Relaxed point defects in Ag2SiSe3 (Cmc21)

Each is one defect in a periodic cell, named by the atoms that it adds and removes. Nearby atoms may have rearranged, and its site needn't be the most stable one. Unless it was free, the lattice is the bulk crystal's, which may come from another functional.

Sb in place of one Se atom (Ag16SbSe23Si8, charge +1), loosely relaxed in r2SCAN+rVV10:
48
Lattice="0 7.3331 -6.6349 0 7.3331 6.6349 11.9217 0 0" pbc="T T T"
Se 5.929 8.349 -4.472
Se 11.808 4.847 -4.332
Se 9.993 8.937 -4.26
Se 1.899 8.904 -4.171
Se 4.061 5.207 -4.024
Se 7.942 5.278 -4.021
Si 11.904 9.948 -3.617
Si 5.987 6.223 -3.528
Ag 4.191 10.127 -3.38
Ag 7.662 10.07 -3.37
Ag 1.714 6.511 -3.239
Ag 10.141 6.765 -2.966
Se 0.051 2.617 -1.203
Se 6.064 6.315 -1.12
Sb 11.892 9.766 -1.029
Se 7.851 2.051 -0.863
Se 10.026 13.111 -0.851
Se 4.035 2.095 -0.762
Se 1.959 5.681 -0.782
Se 4.077 9.478 -0.838
Se 7.827 9.565 -0.796
Se 1.917 13.036 -0.761
Se 9.91 5.549 -0.73
Si 5.944 1.047 -0.234
Si 0.016 4.732 -0.222
Ag 9.999 8.057 -0.234
Si 5.963 8.434 -0.217
Ag 10.248 0.901 -0.116
Si 11.9 12.143 -0.076
Ag 1.707 0.828 -0.031
Ag 4.389 4.543 0.019
Ag 1.871 8.131 -0.043
Ag 4.259 11.88 0.117
Ag 7.732 12.012 0.101
Ag 7.464 4.347 0.212
Se 0.037 4.747 2.154
Se 5.975 8.377 2.176
Se 10.044 8.942 2.354
Se 4.024 5.264 2.516
Se 1.896 8.948 2.466
Se 7.883 5.239 2.597
Si 11.911 9.985 3.049
Si 5.95 6.232 3.099
Ag 7.75 10.108 3.247
Ag 10.249 6.559 3.295
Ag 4.232 10.061 3.35
Ag 1.697 6.535 3.395
Se 5.918 6.255 5.505

Sb in place of one Se atom (Ag16SbSe23Si8, atomic moments summing to 0.6 μB), loosely relaxed in r2SCAN+rVV10:
48
Lattice="0 7.3331 -6.6349 0 7.3331 6.6349 11.9217 0 0" pbc="T T T"
Se 5.942 8.376 -4.48
Se 10.005 8.932 -4.285
Se 1.898 8.833 -4.171
Se 4.062 5.237 -4.063
Se 7.93 5.284 -4.026
Si 0.001 9.897 -3.598
Si 5.981 6.243 -3.546
Ag 4.152 10.104 -3.397
Ag 7.702 10.056 -3.359
Ag 1.649 6.419 -3.303
Ag 10.136 6.765 -2.977
Se 0.06 2.617 -1.191
Se 6.062 6.34 -1.136
Sb 11.907 9.73 -1.029
Se 7.85 2.115 -0.856
Se 4.066 2.166 -0.786
Se 1.939 5.716 -0.808
Se 4.06 9.466 -0.84
Se 7.829 9.576 -0.776
Se 10.025 13.119 -0.835
Se 9.918 5.542 -0.736
Se 1.905 13.079 -0.719
Ag 10.22 0.92 -0.154
Si 5.955 1.105 -0.247
Si 0.02 4.734 -0.23
Ag 9.954 8.052 -0.186
Si 5.961 8.463 -0.232
Ag 1.762 0.893 -0.063
Si 11.897 12.107 -0.108
Ag 4.364 4.612 0.029
Ag 1.895 8.134 0.061
Ag 4.225 11.874 0.071
Ag 7.713 12.03 0.089
Ag 7.443 4.401 0.23
Se 0.088 4.7 2.147
Se 5.979 8.377 2.166
Se 11.76 12.117 2.279
Se 10.043 8.877 2.419
Se 4.032 5.264 2.539
Se 7.886 5.242 2.622
Se 1.918 8.919 2.552
Si 5.955 6.242 3.11
Si 11.91 9.941 3.057
Ag 7.759 10.109 3.228
Ag 10.319 6.469 3.292
Ag 4.259 10.099 3.312
Ag 1.68 6.481 3.419
Se 5.905 6.301 5.512

Sb in place of one Se atom (Ag16SbSe23Si8, charge +3), loosely relaxed in r2SCAN+rVV10:
48
Lattice="0 7.3331 -6.6349 0 7.3331 6.6349 11.9217 0 0" pbc="T T T"
Se 5.89 8.316 -4.531
Sb 2.145 8.718 -4.296
Se 4.109 5.131 -4.174
Se 7.941 5.258 -4.136
Se 9.998 8.915 -4.056
Si 5.996 6.189 -3.587
Si 11.918 9.984 -3.55
Ag 7.546 10.027 -3.386
Ag 4.33 10.144 -3.271
Ag 1.871 6.269 -3.245
Ag 10.223 6.478 -3.208
Se 5.985 6.249 -1.2
Se 11.78 2.67 -1.076
Se 11.911 10.005 -1.146
Se 7.838 2.096 -0.882
Se 4.059 2.211 -0.876
Se 7.815 9.454 -0.862
Se 3.959 9.344 -0.82
Se 9.988 13.127 -0.768
Se 1.903 5.799 -0.732
Se 9.961 5.816 -0.705
Se 1.964 13.042 -0.569
Ag 1.733 0.918 -0.41
Si 5.93 1.089 -0.299
Si 5.936 8.369 -0.3
Si 11.883 4.824 -0.158
Si 11.873 12.106 -0.159
Ag 4.435 11.754 -0.061
Ag 7.641 4.49 0.027
Ag 10.157 8.307 -0.01
Ag 7.65 11.863 0.022
Ag 10.073 0.887 0.087
Ag 4.282 4.607 0.06
Ag 1.554 8.218 0.082
Se 6.017 8.283 2.087
Se 0.057 4.801 2.235
Se 11.884 12.042 2.246
Se 7.83 5.148 2.532
Se 9.967 8.868 2.538
Se 3.944 5.224 2.56
Se 1.86 8.882 2.582
Si 5.918 6.175 3.056
Si 11.856 9.915 3.139
Ag 4.344 10.003 3.17
Ag 7.623 10.139 3.221
Ag 10.141 6.415 3.341
Ag 1.707 6.607 3.697
Se 5.957 6.294 5.452

Sb in place of one Se atom (Ag16SbSe23Si8, charge +2, atomic moments summing to 0.7 μB), loosely relaxed in r2SCAN+rVV10:
48
Lattice="0 7.3331 -6.6349 0 7.3331 6.6349 11.9217 0 0" pbc="T T T"
Ag 2.293 7.648 -5.854
Se 5.86 8.286 -4.435
Se 7.897 5.25 -4.153
Se 9.932 8.958 -4.246
Se 4.111 4.97 -3.951
Si 5.969 6.16 -3.513
Sb 2.154 8.968 -3.532
Si 11.75 10.04 -3.529
Ag 1.777 6.307 -3.4
Ag 10.193 6.554 -3.404
Ag 7.597 10.002 -3.231
Ag 4.61 10.344 -3.141
Se 0.33 2.64 -1.247
Se 5.835 6.297 -1.119
Se 11.484 10.048 -1.14
Se 9.967 5.67 -0.958
Se 1.909 13.031 -0.9
Se 10.057 13.326 -0.868
Se 1.89 5.909 -0.795
Se 3.85 1.952 -0.667
Se 7.752 2.141 -0.711
Se 7.949 9.372 -0.721
Se 4.17 9.596 -0.681
Ag 1.659 8.544 -0.645
Si 11.914 4.761 -0.357
Si 11.867 12.167 -0.258
Si 5.882 1.042 -0.195
Ag 10.327 1.153 -0.158
Si 6.014 8.41 -0.161
Ag 4.108 4.466 -0.061
Ag 7.91 11.898 -0.075
Ag 7.567 4.623 0.003
Ag 4.23 12.099 0.116
Ag 9.963 7.813 0.414
Se 0.054 4.762 2.06
Se 1.787 8.827 2.141
Se 11.876 12.068 2.137
Se 6.057 8.367 2.227
Se 4.042 5.279 2.457
Se 7.856 5.112 2.554
Se 9.905 9.012 2.658
Si 0.008 9.895 3.014
Si 5.979 6.219 3.087
Ag 10.182 6.458 3.122
Ag 1.716 6.555 3.304
Ag 3.996 9.719 3.345
Ag 7.561 10.261 3.491
Se 6.03 6.253 5.496

Ni in place of one Si atom (Ag16NiSe24Si7, charge -2, atomic moments summing to 1.7 μB), loosely relaxed in r2SCAN+rVV10:
48
Lattice="0 7.3331 -6.6349 0 7.3331 6.6349 11.9217 0 0" pbc="T T T"
Se 5.946 8.309 -4.468
Se 10.005 8.851 -4.298
Se 1.855 8.847 -4.171
Se 4.058 5.138 -4.109
Se 7.872 5.139 -4.081
Si 5.962 6.17 -3.58
Ag 10.157 6.51 -3.353
Ag 4.069 9.942 -3.407
Ag 7.825 9.896 -3.359
Ni 11.853 9.896 -3.415
Ag 1.789 6.47 -3.303
Se 5.962 6.302 -1.169
Se 11.901 2.754 -1.126
Se 0.073 9.962 -1.027
Se 10.046 13.06 -0.881
Se 4.039 2.136 -0.761
Se 1.915 5.896 -0.765
Se 10.03 5.915 -0.814
Se 4.067 9.468 -0.804
Se 7.886 9.483 -0.762
Se 1.874 13.156 -0.811
Se 7.867 2.162 -0.739
Si 5.975 8.457 -0.275
Si 5.957 1.137 -0.237
Si 0 4.889 -0.171
Si 0.014 12.047 -0.193
Ag 10.274 0.832 -0.106
Ag 1.602 0.924 0.009
Ag 4.165 4.617 0.025
Ag 7.783 4.661 0.027
Ag 4.162 11.956 -0.049
Ag 7.727 11.975 -0.011
Ag 10.285 8.332 0.116
Ag 1.723 8.312 0.17
Se 11.919 4.631 2.101
Se 5.968 8.284 2.132
Se 0.01 12.077 2.213
Se 7.875 5.117 2.608
Se 4.043 5.153 2.587
Se 10.002 8.921 2.635
Se 1.91 8.886 2.692
Si 5.966 6.154 3.078
Si 11.919 9.966 3.148
Ag 1.593 6.359 3.247
Ag 10.301 6.397 3.185
Ag 4.34 10.032 3.349
Ag 7.562 10.036 3.376
Se 5.961 6.331 5.484

Ni in place of one Si atom (Ag16NiSe24Si7, atomic moments summing to 1.7 μB), relaxed in r2SCAN+rVV10:
48
Lattice="0 7.3331 -6.6349 0 7.3331 6.6349 11.9217 0 0" pbc="T T T"
Se 5.962 8.33 -4.462
Se 10.124 8.759 -4.192
Se 4.068 5.128 -4.098
Se 7.845 5.12 -4.126
Se 1.808 8.759 -4.106
Si 5.964 6.175 -3.561
Ni 11.914 9.945 -3.522
Ag 10.092 6.356 -3.369
Ag 4.079 9.899 -3.402
Ag 7.877 9.865 -3.381
Ag 1.834 6.355 -3.255
Se 5.959 6.297 -1.173
Se 0.012 10.012 -1.154
Se 11.92 2.735 -1.116
Se 4.057 2.185 -0.766
Se 10.018 5.914 -0.802
Se 4.057 9.489 -0.8
Se 7.88 9.475 -0.78
Se 10.027 13.123 -0.789
Se 1.901 13.167 -0.762
Se 7.846 2.223 -0.748
Se 1.923 5.903 -0.705
Si 5.962 8.443 -0.285
Si 5.958 1.143 -0.24
Si 11.912 4.89 -0.181
Si 0.013 12.092 -0.205
Ag 10.13 0.946 -0.107
Ag 7.697 11.952 -0.058
Ag 1.755 0.976 -0.01
Ag 4.215 11.967 -0.028
Ag 4.214 4.644 0.06
Ag 7.759 4.702 0.058
Ag 1.679 8.375 0.08
Ag 10.279 8.353 0.055
Se 11.869 4.711 2.131
Se 5.96 8.265 2.121
Se 0.031 12.061 2.198
Se 4.021 5.128 2.611
Se 7.88 5.1 2.628
Se 1.899 8.855 2.628
Se 10.01 8.912 2.582
Si 5.955 6.134 3.078
Si 0.004 9.935 3.145
Ag 1.62 6.366 3.322
Ag 10.231 6.437 3.306
Ag 4.294 9.993 3.309
Ag 7.605 10.004 3.328
Se 5.966 6.347 5.479

Ni in place of one Si atom (Ag16NiSe24Si7, charge +2, atomic moments summing to 1.7 μB), relaxed in r2SCAN+rVV10:
48
Lattice="0 7.3331 -6.6349 0 7.3331 6.6349 11.9217 0 0" pbc="T T T"
Se 5.958 8.362 -4.475
Se 7.812 5.131 -4.182
Se 1.838 8.809 -4.161
Se 4.041 5.166 -4.106
Se 10.074 8.725 -4.088
Si 5.952 6.215 -3.572
Ni 11.897 9.881 -3.508
Ag 10.044 6.277 -3.371
Ag 4.089 9.922 -3.355
Ag 7.846 9.91 -3.351
Ag 1.874 6.44 -3.255
Se 5.961 6.294 -1.186
Se 0.064 10.013 -1.151
Se 11.882 2.696 -1.103
Se 4.069 2.219 -0.795
Se 7.867 2.226 -0.782
Se 10.016 5.934 -0.784
Se 4.039 9.481 -0.779
Se 7.897 9.457 -0.773
Se 10.023 13.135 -0.775
Se 1.899 13.165 -0.798
Se 1.919 5.877 -0.731
Si 5.968 1.158 -0.254
Si 5.962 8.43 -0.284
Si 11.907 4.849 -0.19
Si 0.013 12.098 -0.186
Ag 1.806 0.966 -0.051
Ag 7.686 11.943 -0.112
Ag 10.086 0.93 0.004
Ag 4.19 11.966 -0.025
Ag 4.235 4.656 0.075
Ag 7.74 4.692 0.067
Ag 1.668 8.327 0.116
Ag 10.345 8.361 0.06
Se 11.876 4.649 2.132
Se 5.963 8.273 2.12
Se 0.054 12.069 2.224
Se 4.018 5.129 2.613
Se 7.888 5.122 2.616
Se 1.911 8.867 2.643
Se 10.012 8.878 2.581
Si 5.951 6.156 3.09
Si 11.918 9.928 3.156
Ag 1.607 6.359 3.267
Ag 10.26 6.399 3.313
Ag 4.301 10.033 3.27
Ag 7.631 10.017 3.291
Se 5.945 6.356 5.481

Ni in place of one Si atom (Ag16NiSe24Si7, charge +4, atomic moments summing to 1.6 μB), relaxed in r2SCAN+rVV10:
48
Lattice="0 7.3331 -6.6349 0 7.3331 6.6349 11.9217 0 0" pbc="T T T"
Se 5.979 8.371 -4.45
Se 7.841 5.147 -4.165
Se 1.853 8.809 -4.202
Se 4.057 5.16 -4.113
Se 10.074 8.77 -4.119
Si 5.961 6.226 -3.539
Ni 0.011 9.873 -3.528
Ag 10.03 6.351 -3.362
Ag 1.877 6.417 -3.337
Ag 4.084 9.907 -3.327
Ag 7.864 9.932 -3.304
Se 5.955 6.29 -1.154
Se 0.002 10.01 -1.163
Se 11.897 2.68 -1.097
Se 4.06 2.235 -0.789
Se 7.862 2.235 -0.789
Se 1.91 5.889 -0.793
Se 9.999 5.9 -0.798
Se 4.022 9.469 -0.756
Se 1.916 13.132 -0.818
Se 10.031 13.148 -0.797
Se 7.921 9.453 -0.748
Si 5.967 8.424 -0.255
Si 5.963 1.16 -0.226
Si 11.912 4.835 -0.213
Si 0.011 12.094 -0.184
Ag 1.845 0.937 -0.091
Ag 7.731 11.95 -0.095
Ag 10.04 0.944 -0.018
Ag 4.2 11.948 -0.022
Ag 4.177 4.667 0.097
Ag 7.749 4.682 0.089
Ag 1.617 8.312 0.076
Ag 10.358 8.294 0.086
Se 11.882 4.631 2.122
Se 5.953 8.282 2.154
Se 0.016 12.074 2.227
Se 4.017 5.115 2.634
Se 7.898 5.132 2.619
Se 1.907 8.871 2.588
Se 10.006 8.883 2.589
Si 5.953 6.168 3.122
Si 11.92 9.934 3.162
Ag 1.609 6.37 3.253
Ag 10.293 6.407 3.288
Ag 4.264 10.034 3.275
Ag 7.635 10.036 3.293
Se 5.957 6.357 5.513

Ni in place of one Si atom (Ag16NiSe24Si7, charge -4), loosely relaxed in r2SCAN+rVV10:
48
Lattice="0 7.3331 -6.6349 0 7.3331 6.6349 11.9217 0 0" pbc="T T T"
Ag 9.769 7.59 -6.086
Ag 0.703 7.708 -5.749
Se 6.254 8.236 -4.517
Se 4.031 5.18 -4.167
Se 2.322 9.102 -4.249
Se 9.698 9.16 -4.159
Se 7.914 5.123 -3.976
Ni 0.06 9.412 -3.891
Si 5.965 6.127 -3.586
Ag 10.964 7.025 -3.359
Ag 4.637 9.969 -3.375
Ag 1.893 6.817 -3.2
Ag 7.624 10.374 -3.011
Se 0.08 9.895 -1.431
Se 0.008 2.694 -1.113
Se 5.831 6.303 -1.146
Se 10.134 5.938 -1.033
Se 10.011 12.909 -0.956
Se 7.865 2.166 -0.779
Se 1.956 5.889 -0.785
Se 4.06 9.557 -0.82
Se 1.683 13.262 -0.774
Se 3.936 1.95 -0.678
Se 7.907 9.348 -0.65
Si 5.953 1.144 -0.255
Ag 7.87 4.739 -0.182
Si 0.024 4.852 -0.213
Si 5.909 8.469 -0.217
Si 11.906 11.82 -0.23
Ag 3.998 12.102 -0.151
Ag 4.071 4.451 0.067
Ag 10.547 8.299 0.079
Ag 1.64 8.391 0.053
Ag 7.757 11.868 0.098
Se 0.032 4.45 2.03
Se 5.76 8.399 2.206
Se 0.063 12.042 2.207
Se 7.852 5.325 2.43
Se 4.073 5.142 2.639
Se 1.872 8.812 2.633
Se 10.047 8.807 2.596
Si 5.943 6.267 3.096
Ag 10.451 6.275 3.111
Ag 1.506 6.271 3.208
Si 11.915 9.939 3.197
Ag 7.652 9.949 3.288
Ag 4.091 10.175 3.547
Se 6.043 6.307 5.511

Ni in place of one Si atom (Ag16NiSe24Si7, charge -3, atomic moments summing to 0.9 μB), loosely relaxed in r2SCAN+rVV10:
48
Lattice="0 7.3331 -6.6349 0 7.3331 6.6349 11.9217 0 0" pbc="T T T"
Ag 9.732 7.624 -6.119
Ag 0.67 7.824 -5.804
Se 6.259 8.238 -4.53
Se 4.069 5.162 -4.185
Se 2.292 8.985 -4.176
Se 9.753 9.16 -4.135
Se 7.927 5.11 -3.974
Ni 0.097 9.579 -3.884
Si 5.99 6.13 -3.591
Ag 10.909 7.017 -3.352
Ag 4.613 9.931 -3.371
Ag 1.901 6.666 -3.257
Ag 7.634 10.329 -2.998
Se 0.116 9.96 -1.327
Se 5.854 6.293 -1.159
Se 11.902 2.683 -1.107
Se 10.135 5.946 -1.005
Se 9.999 12.93 -0.942
Se 7.86 2.147 -0.814
Se 1.948 5.898 -0.789
Se 4.071 9.551 -0.809
Se 3.93 1.946 -0.664
Se 1.687 13.306 -0.745
Se 7.911 9.351 -0.615
Si 5.949 1.13 -0.277
Ag 7.877 4.713 -0.171
Si 0.029 4.844 -0.239
Si 5.917 8.449 -0.22
Si 11.907 11.899 -0.211
Ag 3.987 12.103 -0.175
Ag 4.081 4.469 0.017
Ag 10.546 8.306 0.079
Ag 1.685 8.384 0.075
Ag 7.738 11.879 0.095
Se 0.036 4.534 2.021
Se 5.723 8.341 2.178
Se 0.029 12.036 2.197
Se 7.868 5.276 2.438
Se 4.059 5.092 2.613
Se 1.885 8.841 2.645
Se 10.042 8.824 2.592
Si 5.94 6.202 3.07
Ag 1.554 6.299 3.24
Ag 10.428 6.309 3.155
Ag 7.59 9.921 3.244
Si 11.912 9.936 3.196
Ag 4.125 10.188 3.572
Se 6.031 6.289 5.476

Ni in place of one Si atom (Ag16NiSe24Si7, charge -1, atomic moments summing to 2.5 μB), relaxed in r2SCAN+rVV10:
48
Lattice="0 7.3331 -6.6349 0 7.3331 6.6349 11.9217 0 0" pbc="T T T"
Se 5.967 8.308 -4.469
Se 10.01 8.798 -4.176
Se 4.06 5.133 -4.106
Se 7.856 5.111 -4.101
Se 1.927 8.8 -4.132
Si 5.963 6.163 -3.575
Ni 0.001 9.861 -3.546
Ag 10.127 6.396 -3.358
Ag 4.151 9.966 -3.38
Ag 1.791 6.409 -3.282
Ag 7.797 9.926 -3.342
Se 5.966 6.3 -1.174
Se 0.022 9.98 -1.15
Se 11.897 2.743 -1.123
Se 4.053 2.163 -0.764
Se 10.029 5.916 -0.8
Se 4.053 9.468 -0.794
Se 7.877 9.478 -0.757
Se 10.035 13.112 -0.831
Se 1.885 13.168 -0.779
Se 7.859 2.192 -0.731
Se 1.915 5.904 -0.743
Si 5.963 8.449 -0.276
Si 5.959 1.137 -0.233
Si 0 4.887 -0.172
Si 0.007 12.064 -0.232
Ag 10.19 0.9 -0.049
Ag 1.679 0.966 -0.009
Ag 4.191 4.637 0.027
Ag 7.773 4.687 0.039
Ag 4.19 11.953 -0.038
Ag 7.71 11.967 -0.036
Ag 10.281 8.349 0.085
Ag 1.67 8.352 0.118
Se 11.895 4.668 2.12
Se 5.964 8.28 2.13
Se 0.025 12.056 2.178
Se 7.875 5.122 2.613
Se 4.031 5.155 2.585
Se 10.004 8.914 2.606
Se 1.905 8.867 2.653
Si 5.957 6.155 3.078
Si 0.001 9.942 3.141
Ag 10.262 6.417 3.247
Ag 1.608 6.361 3.293
Ag 4.322 10.019 3.332
Ag 7.578 10.009 3.368
Se 5.958 6.337 5.482

Ni in place of one Si atom (Ag16NiSe24Si7, charge +1, atomic moments summing to 2.4 μB), relaxed in r2SCAN+rVV10:
48
Lattice="0 7.3331 -6.6349 0 7.3331 6.6349 11.9217 0 0" pbc="T T T"
Se 5.955 8.337 -4.465
Se 4.067 5.127 -4.113
Se 7.837 5.12 -4.146
Se 10.105 8.749 -4.148
Se 1.829 8.785 -4.117
Si 5.96 6.185 -3.569
Ni 11.911 9.917 -3.516
Ag 10.073 6.329 -3.379
Ag 4.084 9.904 -3.368
Ag 7.869 9.877 -3.367
Ag 1.861 6.375 -3.291
Se 5.959 6.297 -1.182
Se 11.908 2.728 -1.095
Se 0.017 10.014 -1.148
Se 4.057 2.202 -0.767
Se 7.86 2.22 -0.754
Se 10.006 5.926 -0.807
Se 4.05 9.489 -0.785
Se 7.89 9.468 -0.779
Se 10.023 13.121 -0.789
Se 1.905 13.159 -0.777
Se 1.908 5.921 -0.739
Si 5.964 8.438 -0.285
Si 5.961 1.148 -0.242
Si 11.907 4.889 -0.181
Si 0.013 12.096 -0.198
Ag 10.121 0.932 -0.066
Ag 7.692 11.947 -0.074
Ag 1.778 0.963 -0.016
Ag 4.218 11.979 -0.04
Ag 4.204 4.666 0.054
Ag 7.744 4.699 0.065
Ag 1.674 8.376 0.095
Ag 10.3 8.35 0.078
Se 11.878 4.697 2.127
Se 5.965 8.263 2.117
Se 0.035 12.056 2.21
Se 4.02 5.117 2.605
Se 7.885 5.102 2.625
Se 1.899 8.859 2.637
Se 10.004 8.906 2.595
Si 5.952 6.137 3.076
Si 11.92 9.929 3.16
Ag 1.631 6.362 3.305
Ag 10.24 6.424 3.303
Ag 4.299 9.998 3.297
Ag 7.606 10.007 3.32
Se 5.966 6.355 5.473

Ni in place of one Si atom (Ag16NiSe24Si7, charge +3, atomic moments summing to 2.4 μB), relaxed in r2SCAN+rVV10:
48
Lattice="0 7.3331 -6.6349 0 7.3331 6.6349 11.9217 0 0" pbc="T T T"
Se 5.967 8.366 -4.469
Se 7.823 5.137 -4.187
Se 1.831 8.77 -4.195
Se 4.053 5.162 -4.116
Se 10.083 8.743 -4.082
Si 5.959 6.22 -3.562
Ni 0.005 9.889 -3.53
Ag 10.035 6.306 -3.363
Ag 4.078 9.898 -3.352
Ag 1.874 6.397 -3.284
Ag 7.847 9.922 -3.334
Se 5.949 6.278 -1.177
Se 0.03 10.004 -1.158
Se 11.884 2.693 -1.095
Se 4.074 2.223 -0.805
Se 7.863 2.223 -0.782
Se 10.007 5.918 -0.783
Se 7.91 9.433 -0.769
Se 4.029 9.466 -0.773
Se 1.899 13.143 -0.797
Se 10.023 13.144 -0.77
Se 1.918 5.885 -0.747
Si 5.961 8.412 -0.279
Si 5.966 1.146 -0.247
Si 11.912 4.845 -0.195
Si 0.005 12.081 -0.185
Ag 1.829 0.956 -0.097
Ag 7.698 11.923 -0.117
Ag 10.062 0.939 0.01
Ag 4.2 11.95 -0.034
Ag 4.195 4.65 0.085
Ag 7.744 4.682 0.065
Ag 1.641 8.326 0.11
Ag 10.357 8.321 0.086
Se 11.89 4.659 2.13
Se 5.971 8.274 2.126
Se 0.023 12.067 2.223
Se 4.019 5.118 2.62
Se 7.898 5.123 2.605
Se 1.924 8.882 2.631
Se 10.013 8.869 2.599
Si 5.957 6.159 3.092
Si 0.001 9.93 3.158
Ag 1.623 6.38 3.268
Ag 10.278 6.391 3.314
Ag 4.318 10.039 3.263
Ag 7.635 10.035 3.3
Se 5.955 6.348 5.482

Zn in place of one Si atom (Ag16Se24Si7Zn, charge -2), relaxed in r2SCAN+rVV10:
48
Lattice="0 7.3331 -6.6349 0 7.3331 6.6349 11.9217 0 0" pbc="T T T"
Se 5.975 8.285 -4.493
Se 9.868 8.818 -4.161
Se 4.061 5.133 -4.129
Se 7.866 5.112 -4.082
Se 2.059 8.773 -4.125
Si 5.963 6.155 -3.6
Zn 0.009 9.765 -3.601
Ag 10.189 6.445 -3.352
Ag 4.22 10.037 -3.371
Ag 1.72 6.403 -3.314
Ag 7.695 10.013 -3.303
Se 5.97 6.314 -1.183
Se 11.893 2.747 -1.11
Se 0.027 9.961 -1.065
Se 4.049 2.138 -0.769
Se 1.921 5.889 -0.783
Se 10.019 5.885 -0.818
Se 4.054 9.46 -0.802
Se 10.048 13.11 -0.84
Se 1.865 13.167 -0.771
Se 7.872 2.152 -0.739
Se 7.874 9.489 -0.741
Si 5.964 8.461 -0.27
Si 5.961 1.128 -0.242
Si 0.005 4.905 -0.16
Si 0.002 12.035 -0.215
Ag 4.163 11.947 -0.064
Ag 10.271 0.874 0.021
Ag 1.611 0.962 0.037
Ag 4.201 4.62 -0.004
Ag 7.736 4.645 0.01
Ag 7.731 11.988 -0.017
Ag 1.695 8.311 0.123
Ag 10.252 8.304 0.079
Se 0.004 4.72 2.105
Se 5.957 8.312 2.138
Se 11.919 12.048 2.19
Se 4.046 5.188 2.552
Se 7.87 5.16 2.577
Se 10.006 8.909 2.614
Se 1.907 8.881 2.659
Si 5.962 6.189 3.07
Ag 10.264 6.407 3.239
Si 11.919 9.942 3.152
Ag 1.645 6.376 3.306
Ag 4.305 10.043 3.345
Ag 7.598 10.016 3.374
Se 5.956 6.324 5.471

Zn in place of one Si atom (Ag16Se24Si7Zn, atomic moments summing to 1.5 μB), relaxed in r2SCAN+rVV10:
48
Lattice="0 7.3331 -6.6349 0 7.3331 6.6349 11.9217 0 0" pbc="T T T"
Se 5.944 8.298 -4.505
Se 2.069 8.776 -4.192
Se 4.051 5.136 -4.108
Se 7.86 5.132 -4.125
Se 9.887 8.769 -4.133
Si 5.957 6.167 -3.598
Zn 0.024 9.82 -3.625
Ag 1.751 6.438 -3.302
Ag 10.148 6.385 -3.321
Ag 4.224 10.01 -3.312
Ag 7.693 9.981 -3.332
Se 5.98 6.294 -1.194
Se 11.868 2.755 -1.084
Se 0.026 9.982 -1.097
Se 4.077 2.185 -0.808
Se 7.873 2.152 -0.777
Se 1.925 5.9 -0.786
Se 10 5.914 -0.786
Se 4.026 9.444 -0.772
Se 7.868 9.478 -0.779
Se 10.047 13.127 -0.807
Se 1.892 13.147 -0.731
Si 5.96 1.115 -0.257
Si 5.957 8.43 -0.286
Si -0.001 4.92 -0.167
Si 0.006 12.043 -0.193
Ag 1.717 0.986 -0.072
Ag 10.182 0.898 0.019
Ag 4.229 4.637 0.036
Ag 7.724 4.619 0.033
Ag 4.209 11.926 -0.026
Ag 7.722 11.962 -0.046
Ag 1.639 8.311 0.144
Ag 10.262 8.349 0.083
Se 0.006 4.753 2.108
Se 5.982 8.267 2.112
Se 0.015 12.051 2.215
Se 7.884 5.138 2.582
Se 4.015 5.157 2.579
Se 9.998 8.91 2.621
Se 1.908 8.888 2.666
Si 5.952 6.149 3.064
Si 11.912 9.941 3.169
Ag 10.268 6.423 3.283
Ag 4.362 10.022 3.274
Ag 7.575 10.036 3.327
Ag 1.621 6.409 3.377
Se 5.947 6.316 5.465

Zn in place of one Si atom (Ag16Se24Si7Zn, charge +2), relaxed in r2SCAN+rVV10:
48
Lattice="0 7.3331 -6.6349 0 7.3331 6.6349 11.9217 0 0" pbc="T T T"
Se 1.198 8.431 -4.531
Se 10.71 8.457 -4.539
Se 5.841 8.364 -4.405
Se 4.092 5.103 -4.205
Se 7.786 5.131 -4.192
Si 5.928 6.197 -3.556
Zn 0.001 10.338 -3.439
Ag 1.924 6.279 -3.335
Ag 9.943 6.334 -3.349
Ag 7.437 10.146 -3.189
Ag 4.439 10.291 -3.056
Se 5.919 6.224 -1.158
Se 11.915 2.768 -1.106
Se 11.901 9.933 -1.073
Se 1.942 5.921 -0.804
Se 10.002 5.908 -0.815
Se 7.936 9.328 -0.806
Se 4.039 2.184 -0.714
Se 4.034 9.389 -0.703
Se 1.964 12.95 -0.693
Se 9.98 12.985 -0.707
Se 7.845 2.232 -0.628
Ag 1.727 0.831 -0.501
Ag 10.123 0.867 -0.518
Si 5.942 1.154 -0.154
Si 0.01 4.962 -0.179
Si 5.983 8.356 -0.249
Ag 7.581 11.786 -0.117
Ag 4.491 11.882 -0.144
Si 0 11.991 -0.144
Ag 4.126 4.639 0.085
Ag 7.759 4.723 0.062
Ag 1.63 8.281 0.149
Ag 10.282 8.26 0.193
Se 0.038 5.075 2.119
Se 6.034 8.34 2.144
Se 11.891 12.04 2.221
Se 7.917 5.177 2.61
Se 4.021 5.263 2.598
Se 1.942 8.957 2.625
Se 9.97 8.943 2.663
Si 5.989 6.228 3.07
Si 11.918 9.954 3.145
Ag 4.408 10.08 3.419
Ag 7.556 10.129 3.5
Ag 1.745 6.634 3.632
Ag 10.177 6.559 3.55
Se 6.06 6.393 5.47
